Relaxed crystal structures

Ba2YSbO6 (Fm-3m), relaxed in HSE06:
{"group": "Fm-3m", "cell": {"a": 8.414}, "sites": [["Ba", "8c", 0.25, 0.25, 0.25], ["Y", "4a", 0, 0, 0], ["Sb", "4b", 0.5, 0.5, 0.5], ["O", "24e", 0.2641, 0, 0]]}

Sr2GaSbO6 (I4/m), relaxed in HSE06:
{"group": "I4/m", "cell": {"a": 5.529, "c": 7.952}, "sites": [["Sr", "4d", 0, 0.5, 0.25], ["Ga", "2a", 0, 0, 0], ["Sb", "2b", 0, 0, 0.5], ["O", "4e", 0, 0, 0.2519], ["O", "8h", 0.2153, 0.2857, 0]]}

AlSbO4 (Cmmm), relaxed in HSE06:
{"group": "Cmmm", "cell": {"a": 6.276, "b": 6.455, "c": 3.005}, "sites": [["Al", "2a", 0, 0, 0], ["Sb", "2c", 0.5, 0, 0.5], ["O", "4h", 0.1898, 0, 0.5], ["O", "4i", 0, 0.2994, 0]]}

GaSbO4 (Cmmm), relaxed in HSE06:
{"group": "Cmmm", "cell": {"a": 6.374, "b": 6.634, "c": 3.051}, "sites": [["Ga", "2a", 0, 0, 0], ["Sb", "2c", 0.5, 0, 0.5], ["O", "4h", 0.194, 0, 0.5], ["O", "4i", 0, 0.3066, 0]]}

CdSb2O6 (P-31m), relaxed in HSE06:
{"group": "P-31m", "cell": {"a": 5.246, "c": 4.868}, "sites": [["Cd", "1a", 0, 0, 0], ["Sb", "2d", "1/3", "2/3", 0.5], ["O", "6k", 0.3661, 0, 0.2796]]}

ZnSb2O6 (P-31m), relaxed in HSE06:
{"group": "P-31m", "cell": {"a": 5.177, "c": 4.532}, "sites": [["Zn", "1a", 0, 0, 0], ["Sb", "2d", "1/3", "2/3", 0.5], ["O", "6k", 0.353, 0, 0.2664]]}

CdSbAsO6 (P312), relaxed in HSE06:
{"group": "P312", "cell": {"a": 5.044, "c": 4.894}, "sites": [["Cd", "1a", 0, 0, 0], ["As", "1d", "1/3", "2/3", 0.5], ["Sb", "1f", "2/3", "1/3", 0.5], ["O", "6l", 0.3605, 0.9794, 0.2873]]}

HgSb2O6 (P-31m), relaxed in HSE06:
{"group": "P-31m", "cell": {"a": 5.274, "c": 4.963}, "sites": [["Hg", "1a", 0, 0, 0], ["Sb", "2d", "1/3", "2/3", 0.5], ["O", "6k", 0.3703, 0, 0.2832]]}

InGeSbO6 (P312), relaxed in HSE06:
{"group": "P312", "cell": {"a": 5.047, "c": 4.607}, "sites": [["In", "1a", 0, 0, 0], ["Ge", "1d", "1/3", "2/3", 0.5], ["Sb", "1f", "2/3", "1/3", 0.5], ["O", "6l", 0.3517, 0.9888, 0.2731]]}
